Relaxed structures from a DFT study of an adlayer of CH3C on Si/Ti-terminated C54-TiSi2(131) (axes a < b < c)

They can include metastable forms and reference structures, such as a clean host or a free molecule. Learned potentials proposed many of the starting structures, and made any amorphous part.

A slab (C20H30Si48Ti24), relaxed in rev-vdW-DF2 with the first 36 atoms held:
122
Lattice="11.2998 0 0 -0.3276 9.7828 0 0 0 25" pbc="T T F"
Ti 2.534 0.134 6.02
Si -0.004 1.211 6
Si 8.731 2.317 6.04
Ti 6.192 3.394 6.02
Si 3.653 4.472 6
Si 1.088 5.578 6.04
Ti 9.849 6.655 6.02
Si 7.311 7.733 6
Si 4.746 8.839 6.04
Si 6.667 0.95 6.575
Si 4.103 2.057 6.615
Ti 1.564 3.134 6.596
Si 10.325 4.211 6.575
Si 7.76 5.317 6.615
Ti 5.221 6.395 6.596
Si 2.682 7.472 6.575
Si 0.117 8.578 6.615
Ti 8.879 9.656 6.596
Si 4.083 0.167 8.302
Si 1.518 1.274 8.342
Ti 10.279 2.351 8.322
Si 7.74 3.428 8.302
Si 5.175 4.535 8.342
Ti 2.636 5.612 8.322
Si 0.098 6.689 8.302
Si 8.832 7.796 8.342
Ti 6.294 8.873 8.322
Si 8.189 1.013 8.918
Ti 5.651 2.09 8.898
Si 3.112 3.168 8.878
Si 0.547 4.274 8.918
Ti 9.308 5.351 8.898
Si 6.769 6.428 8.878
Si 4.204 7.535 8.918
Ti 1.666 8.612 8.898
Si 10.427 9.69 8.878
Si 7.793 8.918 10.524
Si 5.602 0.232 10.601
Si 9.276 3.474 10.626
Ti 6.73 4.569 10.643
Si 4.173 5.673 10.59
Si 1.61 6.735 10.61
Ti 10.364 7.796 10.609
Ti 3.039 1.313 10.658
Si 0.505 2.39 10.674
Si 4.642 3.232 11.097
Si 8.28 6.489 11.143
Si 7.212 2.117 11.179
Si 10.851 5.342 11.248
Si 3.209 8.646 11.159
Si 0.598 9.758 11.19
Ti 9.689 1.044 11.326
Ti 2.092 4.327 11.33
Ti 5.713 7.609 11.325
Si 9.132 8.767 12.738
Si 4.606 1.268 12.776
Si 5.665 5.646 12.784
Si 0.612 7.832 12.785
Si 8.239 4.61 12.872
Ti 7.101 0.295 12.998
Si 2.335 2.481 12.983
Ti 3.075 6.929 13.033
Ti 10.817 3.497 13.092
Ti 6.091 3.154 13.436
Si 3.671 4.448 13.512
Ti 2.196 9.682 13.468
Ti 9.876 6.475 13.601
Si 7.17 7.484 13.605
Si 10.909 0.777 13.653
Si 8.656 2.215 13.653
Si 1.181 5.359 13.665
Si 4.777 8.691 13.721
C 1.269 1.496 14.081
C 4.067 2.69 14.097
C 10.606 8.583 14.081
C 7.934 5.896 14.315
C 7.06 1.787 14.562
C 10.922 4.946 14.617
C 3.203 8.318 14.649
C 2.706 5.436 14.714
C 10.004 1.885 14.819
C 6.304 8.624 14.754
H 2.581 0.509 15.521
C 1.65 1.136 15.497
C 10.355 8.175 15.518
C 4.275 2.573 15.597
H 9.839 7.18 15.634
C 7.595 5.404 15.708
H 4.432 1.533 15.912
H 5.161 3.151 15.928
H 8.046 4.414 15.88
H 6.506 5.304 15.879
H 0.892 0.53 16.012
H 9.669 8.877 16.019
C 7.154 1.672 16.061
H 1.894 1.988 16.143
C 11.009 4.999 16.133
H -0.02 8.086 16.112
H 3.443 2.985 16.175
C 2.851 5.419 16.214
C 3.263 8.364 16.162
C 10.161 2.065 16.302
C 6.468 8.49 16.255
H 7.96 1.005 16.382
H 6.229 1.271 16.485
H 0.367 4.22 16.541
H 3.905 5.534 16.526
H 0.101 5.954 16.515
H 7.977 6.074 16.5
H 3.624 9.339 16.541
H 11.165 2.398 16.594
H 7.319 2.644 16.562
H 10.022 4.855 16.597
H 6.172 7.483 16.591
H 3.921 7.609 16.605
H 2.259 8.222 16.603
H 7.516 8.632 16.572
H 9.461 2.799 16.723
H 2.495 4.472 16.652
H 2.275 6.205 16.715
H 9.99 1.117 16.846
H 5.865 9.195 16.838

A slab (C20H30Si48Ti24), relaxed in rev-vdW-DF2 with the first 36 atoms held:
122
Lattice="11.2998 0 0 -0.3276 9.7828 0 0 0 25" pbc="T T F"
Ti 2.534 0.134 6.02
Si -0.004 1.211 6
Si 8.731 2.317 6.04
Ti 6.192 3.394 6.02
Si 3.653 4.472 6
Si 1.088 5.578 6.04
Ti 9.849 6.655 6.02
Si 7.311 7.733 6
Si 4.746 8.839 6.04
Si 6.667 0.95 6.575
Si 4.103 2.057 6.615
Ti 1.564 3.134 6.596
Si 10.325 4.211 6.575
Si 7.76 5.317 6.615
Ti 5.221 6.395 6.596
Si 2.682 7.472 6.575
Si 0.117 8.578 6.615
Ti 8.879 9.656 6.596
Si 4.083 0.167 8.302
Si 1.518 1.274 8.342
Ti 10.279 2.351 8.322
Si 7.74 3.428 8.302
Si 5.175 4.535 8.342
Ti 2.636 5.612 8.322
Si 0.098 6.689 8.302
Si 8.832 7.796 8.342
Ti 6.294 8.873 8.322
Si 8.189 1.013 8.918
Ti 5.651 2.09 8.898
Si 3.112 3.168 8.878
Si 0.547 4.274 8.918
Ti 9.308 5.351 8.898
Si 6.769 6.428 8.878
Si 4.204 7.535 8.918
Ti 1.666 8.612 8.898
Si 10.427 9.69 8.878
Si 7.793 8.918 10.524
Si 5.603 0.232 10.601
Si 9.277 3.474 10.625
Ti 6.73 4.569 10.643
Si 4.174 5.674 10.59
Si 1.61 6.736 10.611
Ti 10.364 7.797 10.61
Ti 3.04 1.313 10.658
Si 0.506 2.39 10.674
Si 4.643 3.233 11.097
Si 8.281 6.489 11.143
Si 7.212 2.118 11.179
Si 10.851 5.342 11.248
Si 3.209 8.647 11.159
Si 0.598 9.759 11.19
Ti 9.69 1.045 11.325
Ti 2.093 4.327 11.33
Ti 5.713 7.609 11.325
Si 9.132 8.769 12.739
Si 4.607 1.268 12.774
Si 5.665 5.645 12.784
Si 0.613 7.833 12.786
Si 8.238 4.61 12.873
Ti 7.101 0.296 12.998
Si 2.336 2.482 12.981
Ti 3.077 6.929 13.033
Ti 10.82 3.499 13.094
Ti 6.093 3.154 13.436
Si 3.672 4.447 13.512
Ti 2.198 9.683 13.468
Si 8.659 2.215 13.65
Ti 9.875 6.476 13.6
Si 7.169 7.486 13.605
Si 10.912 0.778 13.652
Si 1.182 5.36 13.666
Si 4.776 8.692 13.721
C 1.272 1.497 14.081
C 4.069 2.69 14.096
C 10.607 8.585 14.082
C 7.934 5.898 14.314
C 7.066 1.784 14.561
C 10.922 4.949 14.618
C 3.203 8.32 14.649
C 2.707 5.435 14.714
C 10.01 1.893 14.815
C 6.303 8.626 14.754
H 2.583 0.511 15.523
C 1.654 1.141 15.498
C 10.351 8.183 15.519
C 4.286 2.571 15.595
H 9.835 7.188 15.636
C 7.594 5.409 15.709
H 4.445 1.53 15.906
H 5.174 3.148 15.921
H 8.046 4.42 15.884
H 6.504 5.307 15.879
H 0.896 0.538 16.016
H 9.661 8.886 16.014
C 7.168 1.674 16.061
H 1.901 1.994 16.141
C 11.008 5.012 16.134
H -0.027 8.097 16.118
H 3.458 2.983 16.179
C 2.851 5.414 16.215
C 3.26 8.362 16.162
C 10.17 2.078 16.297
C 6.463 8.495 16.255
H 7.972 1.003 16.379
H 6.242 1.28 16.492
H 0.36 4.232 16.548
H 3.906 5.524 16.526
H 0.108 5.967 16.509
H 7.974 6.082 16.499
H 3.619 9.336 16.544
H 11.176 2.413 16.583
H 7.342 2.646 16.556
H 2.492 4.466 16.648
H 10.021 4.878 16.599
H 6.166 7.489 16.595
H 3.918 7.606 16.604
H 2.256 8.218 16.6
H 7.511 8.637 16.575
H 9.471 2.814 16.715
H 2.277 6.199 16.718
H 10.001 1.133 16.846
H 5.859 9.203 16.835

A slab (C20H30Si48Ti24), relaxed in rev-vdW-DF2 with the first 36 atoms held:
122
Lattice="11.2998 0 0 -0.3276 9.7828 0 0 0 25" pbc="T T F"
Ti 2.534 0.134 6.02
Si -0.004 1.211 6
Si 8.731 2.317 6.04
Ti 6.192 3.394 6.02
Si 3.653 4.472 6
Si 1.088 5.578 6.04
Ti 9.849 6.655 6.02
Si 7.311 7.733 6
Si 4.746 8.839 6.04
Si 6.667 0.95 6.575
Si 4.103 2.057 6.615
Ti 1.564 3.134 6.596
Si 10.325 4.211 6.575
Si 7.76 5.317 6.615
Ti 5.221 6.395 6.596
Si 2.682 7.472 6.575
Si 0.117 8.578 6.615
Ti 8.879 9.656 6.596
Si 4.083 0.167 8.302
Si 1.518 1.274 8.342
Ti 10.279 2.351 8.322
Si 7.74 3.428 8.302
Si 5.175 4.535 8.342
Ti 2.636 5.612 8.322
Si 0.098 6.689 8.302
Si 8.832 7.796 8.342
Ti 6.294 8.873 8.322
Si 8.189 1.013 8.918
Ti 5.651 2.09 8.898
Si 3.112 3.168 8.878
Si 0.547 4.274 8.918
Ti 9.308 5.351 8.898
Si 6.769 6.428 8.878
Si 4.204 7.535 8.918
Ti 1.666 8.612 8.898
Si 10.427 9.69 8.878
Si 0.479 2.396 10.524
Si 5.596 0.214 10.61
Ti 3.051 1.275 10.61
Si 9.261 3.493 10.601
Si 1.635 6.735 10.626
Ti 10.388 7.83 10.644
Si 7.832 8.935 10.59
Ti 6.699 4.574 10.658
Si 4.164 5.651 10.673
Si 8.301 6.494 11.096
Si 0.639 9.751 11.143
Si 7.196 2.125 11.158
Si 4.584 3.237 11.19
Si 10.871 5.379 11.179
Si 3.209 8.604 11.248
Ti 9.699 1.088 11.325
Ti 2.049 4.305 11.325
Ti 5.751 7.588 11.33
Si 1.819 2.247 12.74
Si 4.6 1.31 12.785
Si 8.266 4.529 12.774
Si 9.323 8.907 12.785
Si 0.599 7.872 12.873
Ti 7.063 0.408 13.033
Ti 10.76 3.558 12.998
Si 5.996 5.742 12.981
Ti 3.179 6.76 13.092
Ti 9.752 6.415 13.438
Ti 6.183 3.161 13.467
Si 7.33 7.708 13.512
Si 11.156 0.964 13.605
Ti 2.235 9.737 13.6
Si 8.763 2.172 13.721
Si 3.272 4.039 13.652
Si 1.02 5.477 13.652
Si 4.842 8.622 13.666
C 3.295 2.062 14.081
C 4.931 4.759 14.081
C 7.728 5.951 14.095
C 0.294 9.16 14.315
C 7.189 1.797 14.649
C 10.726 5.048 14.562
C 3.282 8.209 14.618
C 6.366 8.696 14.715
C 10.29 2.105 14.753
C 2.37 5.152 14.817
C 3.046 1.657 15.519
H 6.249 3.767 15.51
C 5.318 4.396 15.494
H 2.527 0.664 15.637
C 7.947 5.833 15.593
C -0.047 8.672 15.71
H 8.105 4.793 15.907
H 8.836 6.41 15.917
H 0.402 7.682 15.886
H 10.162 8.572 15.879
H 2.362 2.361 16.021
H 4.563 3.791 16.013
H 3.971 1.566 16.112
C 10.829 4.936 16.061
H 5.569 5.246 16.14
C 3.368 8.266 16.134
C 7.249 1.838 16.163
H 7.121 6.247 16.178
C 6.511 8.674 16.215
C 10.452 1.973 16.254
C 2.534 5.331 16.299
H 0.333 4.264 16.377
H 7.608 2.812 16.544
H 9.903 4.542 16.493
H 4.023 7.485 16.544
H 7.566 8.785 16.526
H 3.764 9.22 16.513
H 0.333 9.344 16.5
H 10.156 0.968 16.593
H 7.908 1.081 16.603
H 6.245 1.693 16.602
H 0.201 2.115 16.572
H 3.54 5.664 16.584
H 11.004 5.907 16.558
H 6.153 7.726 16.649
H 2.381 8.126 16.596
H 1.837 6.067 16.722
H 5.937 9.459 16.719
H 9.849 2.681 16.835
H 2.365 4.385 16.846

A slab (C20H30Si48Ti24), relaxed in rev-vdW-DF2 with the first 36 atoms held:
122
Lattice="11.2998 0 0 -0.3276 9.7828 0 0 0 25" pbc="T T F"
Ti 2.534 0.134 6.02
Si -0.004 1.211 6
Si 8.731 2.317 6.04
Ti 6.192 3.394 6.02
Si 3.653 4.472 6
Si 1.088 5.578 6.04
Ti 9.849 6.655 6.02
Si 7.311 7.733 6
Si 4.746 8.839 6.04
Si 6.667 0.95 6.575
Si 4.103 2.057 6.615
Ti 1.564 3.134 6.596
Si 10.325 4.211 6.575
Si 7.76 5.317 6.615
Ti 5.221 6.395 6.596
Si 2.682 7.472 6.575
Si 0.117 8.578 6.615
Ti 8.879 9.656 6.596
Si 4.083 0.167 8.302
Si 1.518 1.274 8.342
Ti 10.279 2.351 8.322
Si 7.74 3.428 8.302
Si 5.175 4.535 8.342
Ti 2.636 5.612 8.322
Si 0.098 6.689 8.302
Si 8.832 7.796 8.342
Ti 6.294 8.873 8.322
Si 8.189 1.013 8.918
Ti 5.651 2.09 8.898
Si 3.112 3.168 8.878
Si 0.547 4.274 8.918
Ti 9.308 5.351 8.898
Si 6.769 6.428 8.878
Si 4.204 7.535 8.918
Ti 1.666 8.612 8.898
Si 10.427 9.69 8.878
Si 4.128 5.686 10.549
Si 5.608 0.226 10.63
Si 0.54 2.411 10.633
Si 9.257 3.462 10.587
Ti 6.718 4.54 10.611
Si 1.627 6.751 10.607
Ti 10.353 7.808 10.628
Ti 3.065 1.335 10.697
Si 7.796 8.891 10.652
Si 4.632 3.253 11.105
Ti 9.722 1.024 11.247
Si 10.857 5.368 11.153
Si 8.245 6.489 11.189
Si 3.206 8.664 11.183
Si 0.636 9.769 11.152
Si 7.211 2.098 11.259
Ti 2.083 4.352 11.359
Ti 5.688 7.592 11.352
Si 5.533 5.534 12.738
Si 0.598 7.733 12.749
Si 4.637 1.325 12.822
Si 8.275 4.578 12.795
Ti 10.808 3.582 12.948
Si 9.496 8.896 12.89
Si 2.417 2.521 13.018
Ti 3.097 6.883 13.011
Ti 7.163 0.259 13.11
Si 11.181 1.03 13.304
Si 8.831 2.184 13.434
Ti 9.892 6.394 13.474
Ti 1.919 9.694 13.542
Ti 6.26 3.202 13.619
Si 3.629 4.431 13.671
Si 6.863 7.314 13.714
Si 4.634 8.789 13.675
Si 1.102 5.39 13.773
C -0.12 9.072 14.041
C 6.97 5.278 14.115
C 8.548 7.904 14.08
C 1.177 1.959 14.203
C 4.197 2.676 14.184
C 7.511 1.733 14.632
C 10.768 4.872 14.593
C 3.055 8.33 14.572
C 2.598 5.383 14.836
C 6.014 8.527 14.817
C 6.665 4.885 15.546
C 8.954 7.636 15.508
C 0.221 9.018 15.509
C 4.233 2.224 15.642
H 9.893 7.018 15.565
C 1.074 2.232 15.695
H 6.266 3.839 15.674
H 1.183 9.539 15.711
H 3.629 1.319 15.796
H 5.253 1.938 15.945
H 1.25 3.292 15.901
H 0.357 7.994 15.887
H 5.888 5.534 15.983
C 7.891 1.821 16.105
H 0.067 1.991 16.072
C 10.498 4.716 16.077
H 8.199 7.061 16.063
C 3.175 8.326 16.082
H 9.191 8.531 16.096
H 7.549 4.896 16.203
H 10.805 9.551 16.154
H 1.782 1.66 16.312
H 3.876 2.992 16.342
C 2.73 5.404 16.342
C 6.202 8.788 16.288
H 8.637 1.053 16.382
H 8.345 2.79 16.367
H 10.427 3.667 16.397
H 9.539 5.179 16.367
H 3.989 7.679 16.425
H 7.221 9.102 16.542
H 3.377 9.324 16.508
H 2.259 7.97 16.565
H -0.032 5.195 16.708
H 3.745 5.674 16.681
H 5.533 9.578 16.661
H 7.033 1.677 16.784
H 2.513 4.416 16.78
H 2.035 6.103 16.829
H 5.998 7.886 16.897

A slab (C22H33Si48Ti24), relaxed in rev-vdW-DF2 with the first 36 atoms held:
127
Lattice="11.2998 0 0 -0.3276 9.7828 0 0 0 25" pbc="T T F"
Ti 2.534 0.134 6.02
Si -0.004 1.211 6
Si 8.731 2.317 6.04
Ti 6.192 3.394 6.02
Si 3.653 4.472 6
Si 1.088 5.578 6.04
Ti 9.849 6.655 6.02
Si 7.311 7.733 6
Si 4.746 8.839 6.04
Si 6.667 0.95 6.575
Si 4.103 2.057 6.615
Ti 1.564 3.134 6.596
Si 10.325 4.211 6.575
Si 7.76 5.317 6.615
Ti 5.221 6.395 6.596
Si 2.682 7.472 6.575
Si 0.117 8.578 6.615
Ti 8.879 9.656 6.596
Si 4.083 0.167 8.302
Si 1.518 1.274 8.342
Ti 10.279 2.351 8.322
Si 7.74 3.428 8.302
Si 5.175 4.535 8.342
Ti 2.636 5.612 8.322
Si 0.098 6.689 8.302
Si 8.832 7.796 8.342
Ti 6.294 8.873 8.322
Si 8.189 1.013 8.918
Ti 5.651 2.09 8.898
Si 3.112 3.168 8.878
Si 0.547 4.274 8.918
Ti 9.308 5.351 8.898
Si 6.769 6.428 8.878
Si 4.204 7.535 8.918
Ti 1.666 8.612 8.898
Si 10.427 9.69 8.878
Si 7.812 8.94 10.537
Si 5.588 0.228 10.585
Ti 3.028 1.287 10.648
Si 0.519 2.385 10.632
Si 9.258 3.494 10.613
Si 1.626 6.707 10.587
Ti 10.382 7.803 10.608
Ti 6.7 4.594 10.695
Si 4.171 5.668 10.661
Si 7.177 2.14 11.123
Si 8.307 6.495 11.108
Si 4.588 3.258 11.16
Si 10.855 5.355 11.203
Si 3.205 8.592 11.178
Si 0.608 9.758 11.223
Ti 9.694 1.083 11.324
Ti 5.743 7.618 11.306
Ti 2.071 4.311 11.388
Si 4.563 1.216 12.744
Si 9.245 8.851 12.741
Si 0.626 7.78 12.79
Si 8.297 4.571 12.851
Ti 7.071 0.395 12.971
Si 2.265 2.351 12.955
Ti 10.799 3.465 12.979
Si 6.077 5.792 12.981
Ti 3.145 6.734 13.05
Ti 5.973 3.205 13.458
Ti 9.84 6.519 13.488
Si 7.295 7.744 13.527
Ti 2.188 9.61 13.517
Si 8.708 2.156 13.607
Si 1.003 5.397 13.635
Si 4.795 8.637 13.644
Si 10.946 0.766 13.759
Si 3.438 4.264 13.863
C 7.838 6.003 14.105
C 10.703 8.567 14.113
C 4.003 2.439 14.162
C 1.261 1.517 14.252
C 5.002 5.162 14.256
C 7.017 1.797 14.419
C 10.693 4.906 14.498
C 3.218 8.141 14.503
C 6.292 8.707 14.71
C 9.777 1.557 14.927
C 2.295 5.279 14.892
H 6.259 3.529 15.483
H 4.929 1.145 15.618
C 4.122 1.889 15.578
C 8.017 6.064 15.614
C 10.665 8.377 15.629
H 1.991 9.565 15.594
C 1.227 2.111 15.659
C 6.916 2.621 15.657
C 5.074 5.472 15.747
H 1.934 2.939 15.781
C 2.678 8.676 15.777
H 3.227 1.392 15.937
H 0.24 2.515 15.86
H 8.982 6.526 15.879
H 11.034 7.386 15.938
H 7.87 3.053 15.986
C 10.587 4.702 15.987
H 4.828 6.524 15.959
H 9.646 8.504 16.028
H 7.998 5.087 16.108
H 7.27 6.711 16.081
H 9.704 4.094 16.215
H 6.056 5.27 16.174
C 6.413 8.936 16.195
H -0.006 9.111 16.16
H 4.348 2.673 16.32
H 4.381 4.847 16.323
H 2.031 7.966 16.302
C 9.631 1.448 16.418
H 0.149 4.172 16.401
C 2.183 5.602 16.361
H 6.329 0.121 16.517
H 1.42 1.374 16.462
H 6.457 2.124 16.525
H 7.463 8.915 16.534
H 3.436 9.063 16.477
H 10.49 5.625 16.585
H 1.238 6.108 16.603
H 8.683 0.94 16.664
H 2.984 6.245 16.745
H 5.879 8.164 16.779
H 10.438 0.873 16.893
H 9.597 2.413 16.951
H 2.206 4.685 16.981

A slab (C22H33Si48Ti24), relaxed in rev-vdW-DF2 with the first 36 atoms held:
127
Lattice="11.2998 0 0 -0.3276 9.7828 0 0 0 25" pbc="T T F"
Ti 2.534 0.134 6.02
Si -0.004 1.211 6
Si 8.731 2.317 6.04
Ti 6.192 3.394 6.02
Si 3.653 4.472 6
Si 1.088 5.578 6.04
Ti 9.849 6.655 6.02
Si 7.311 7.733 6
Si 4.746 8.839 6.04
Si 6.667 0.95 6.575
Si 4.103 2.057 6.615
Ti 1.564 3.134 6.596
Si 10.325 4.211 6.575
Si 7.76 5.317 6.615
Ti 5.221 6.395 6.596
Si 2.682 7.472 6.575
Si 0.117 8.578 6.615
Ti 8.879 9.656 6.596
Si 4.083 0.167 8.302
Si 1.518 1.274 8.342
Ti 10.279 2.351 8.322
Si 7.74 3.428 8.302
Si 5.175 4.535 8.342
Ti 2.636 5.612 8.322
Si 0.098 6.689 8.302
Si 8.832 7.796 8.342
Ti 6.294 8.873 8.322
Si 8.189 1.013 8.918
Ti 5.651 2.09 8.898
Si 3.112 3.168 8.878
Si 0.547 4.274 8.918
Ti 9.308 5.351 8.898
Si 6.769 6.428 8.878
Si 4.204 7.535 8.918
Ti 1.666 8.612 8.898
Si 10.427 9.69 8.878
Si 7.812 8.941 10.538
Si 5.587 0.228 10.586
Ti 3.028 1.288 10.648
Si 0.519 2.384 10.632
Si 9.258 3.494 10.612
Si 1.627 6.707 10.587
Ti 10.382 7.803 10.608
Ti 6.7 4.594 10.694
Si 4.171 5.668 10.661
Si 7.177 2.14 11.123
Si 8.307 6.495 11.107
Si 4.588 3.258 11.16
Si 10.854 5.356 11.204
Si 3.204 8.592 11.178
Si 0.608 9.758 11.223
Ti 9.694 1.083 11.325
Ti 5.743 7.619 11.305
Ti 2.07 4.311 11.389
Si 4.562 1.216 12.744
Si 9.247 8.851 12.741
Si 8.297 4.571 12.849
Si 0.626 7.779 12.79
Ti 7.07 0.396 12.972
Si 2.266 2.351 12.957
Ti 10.799 3.465 12.979
Si 6.077 5.793 12.979
Ti 3.145 6.734 13.05
Ti 5.973 3.207 13.458
Ti 9.84 6.518 13.489
Si 7.294 7.745 13.525
Ti 2.186 9.608 13.517
Si 8.708 2.156 13.607
Si 1.004 5.396 13.638
Si 4.795 8.638 13.643
Si 10.947 0.767 13.759
Si 3.44 4.264 13.864
C 7.838 6.004 14.101
C 10.705 8.567 14.114
C 4.004 2.441 14.162
C 1.262 1.516 14.253
C 5.002 5.165 14.254
C 7.017 1.8 14.419
C 10.694 4.906 14.499
C 3.218 8.141 14.503
C 6.292 8.707 14.708
C 9.777 1.558 14.927
C 2.297 5.278 14.894
H 6.258 3.531 15.482
H 4.931 1.146 15.618
C 4.123 1.888 15.578
C 8.025 6.066 15.609
C 10.668 8.379 15.63
H 1.991 9.563 15.595
C 1.228 2.109 15.661
C 6.915 2.624 15.657
C 5.077 5.477 15.744
H 1.934 2.938 15.784
C 2.679 8.675 15.777
H 3.228 1.389 15.934
H 0.241 2.511 15.864
H 8.994 6.523 15.868
H 11.041 7.39 15.94
H 7.869 3.056 15.986
C 10.59 4.701 15.989
H 4.826 6.528 15.955
H 9.649 8.503 16.03
H 8.004 5.09 16.104
H 7.284 6.718 16.08
H 9.707 4.093 16.217
H 6.062 5.283 16.168
C 6.414 8.937 16.193
H -0.005 9.116 16.16
H 4.345 2.671 16.321
H 4.391 4.849 16.324
H 2.032 7.964 16.302
C 9.629 1.447 16.417
H 0.152 4.171 16.401
C 2.186 5.6 16.363
H 6.331 0.122 16.515
H 1.423 1.371 16.463
H 6.457 2.127 16.525
H 7.464 8.917 16.532
H 3.437 9.062 16.477
H 10.494 5.624 16.587
H 1.241 6.105 16.606
H 8.68 0.94 16.661
H 2.987 6.244 16.747
H 5.88 8.165 16.778
H 10.435 0.87 16.892
H 9.595 2.411 16.952
H 2.211 4.683 16.982

A slab (C22H33Si48Ti24), relaxed in rev-vdW-DF2 with the first 36 atoms held:
127
Lattice="11.2998 0 0 -0.3276 9.7828 0 0 0 25" pbc="T T F"
Ti 2.534 0.134 6.02
Si -0.004 1.211 6
Si 8.731 2.317 6.04
Ti 6.192 3.394 6.02
Si 3.653 4.472 6
Si 1.088 5.578 6.04
Ti 9.849 6.655 6.02
Si 7.311 7.733 6
Si 4.746 8.839 6.04
Si 6.667 0.95 6.575
Si 4.103 2.057 6.615
Ti 1.564 3.134 6.596
Si 10.325 4.211 6.575
Si 7.76 5.317 6.615
Ti 5.221 6.395 6.596
Si 2.682 7.472 6.575
Si 0.117 8.578 6.615
Ti 8.879 9.656 6.596
Si 4.083 0.167 8.302
Si 1.518 1.274 8.342
Ti 10.279 2.351 8.322
Si 7.74 3.428 8.302
Si 5.175 4.535 8.342
Ti 2.636 5.612 8.322
Si 0.098 6.689 8.302
Si 8.832 7.796 8.342
Ti 6.294 8.873 8.322
Si 8.189 1.013 8.918
Ti 5.651 2.09 8.898
Si 3.112 3.168 8.878
Si 0.547 4.274 8.918
Ti 9.308 5.351 8.898
Si 6.769 6.428 8.878
Si 4.204 7.535 8.918
Ti 1.666 8.612 8.898
Si 10.427 9.69 8.878
Si 0.488 2.419 10.524
Si 5.611 0.189 10.594
Ti 3.067 1.29 10.602
Si 9.277 3.51 10.608
Si 4.18 5.65 10.626
Si 1.624 6.741 10.644
Ti 6.709 4.559 10.675
Ti 10.354 7.848 10.681
Si 7.821 8.945 10.671
Si 8.243 6.527 11.126
Si 0.652 9.763 11.082
Si 7.198 2.079 11.188
Si 4.612 3.232 11.206
Ti 2.099 4.288 11.199
Si 10.885 5.405 11.194
Si 3.205 8.624 11.208
Ti 9.73 1.114 11.294
Ti 5.719 7.569 11.388
Si 1.907 2.307 12.689
Si 4.6 1.264 12.791
Si 8.261 4.476 12.8
Si 0.628 7.849 12.789
Si 9.71 9.045 12.941
Ti 10.875 3.67 13.045
Si 5.837 5.614 12.973
Ti 3.095 6.718 12.976
Ti 7.118 0.222 13.059
Si 11.233 1.224 13.495
Ti 6.175 3.128 13.512
Ti 2.168 9.76 13.49
Si 8.766 2.173 13.608
Ti 9.58 6.482 13.566
Si 4.629 8.648 13.637
Si 3.123 4.04 13.702
Si 7.041 7.525 13.849
C 3.348 2.025 14.068
Si 0.695 5.771 14.091
C 0.162 9.296 14.059
C 4.734 4.795 14.215
C 7.564 5.678 14.191
C 8.607 8.439 14.208
C 7.208 1.649 14.499
C 3.029 8.132 14.506
C 10.283 2.262 14.675
C 1.802 4.581 14.882
C 5.928 8.551 14.891
C 10.573 6.217 15.209
C 3.367 1.817 15.581
H 5.989 3.102 15.571
C 4.706 5.33 15.646
C 0.398 9.319 15.554
C 7.72 5.266 15.659
C 8.725 8.768 15.689
C 6.674 2.209 15.763
H 8.579 4.591 15.771
H 5.374 6.191 15.782
H 1.386 9.753 15.789
H 8.798 0.036 15.889
H 3.78 0.832 15.853
H 3.703 5.668 15.899
H 2.362 1.9 16.022
C 2.932 7.91 16
H 0.382 8.32 15.997
H 0.016 0.185 16.077
H 3.995 2.559 16.099
H 6.849 4.763 16.078
H 9.724 8.571 16.061
C 10.32 2.407 16.175
H 2.096 7.233 16.23
H 6.027 1.512 16.307
H 7.911 6.133 16.308
H 8.061 8.15 16.302
C 1.82 4.456 16.4
H 4.966 4.578 16.415
H 3.834 7.444 16.404
C 5.832 8.88 16.359
H 7.436 2.608 16.451
H 9.992 3.404 16.51
H 0.03 2.251 16.587
H 2.772 8.82 16.604
H 4.884 9.377 16.612
H 9.664 1.677 16.684
C 10.571 6.189 16.708
H 6.634 9.534 16.725
H 0.935 3.915 16.755
H 2.697 3.921 16.777
H 1.808 5.426 16.916
H 5.876 7.967 16.985
H 10.512 5.161 17.101
H 9.697 6.722 17.118
H 0.163 6.636 17.18
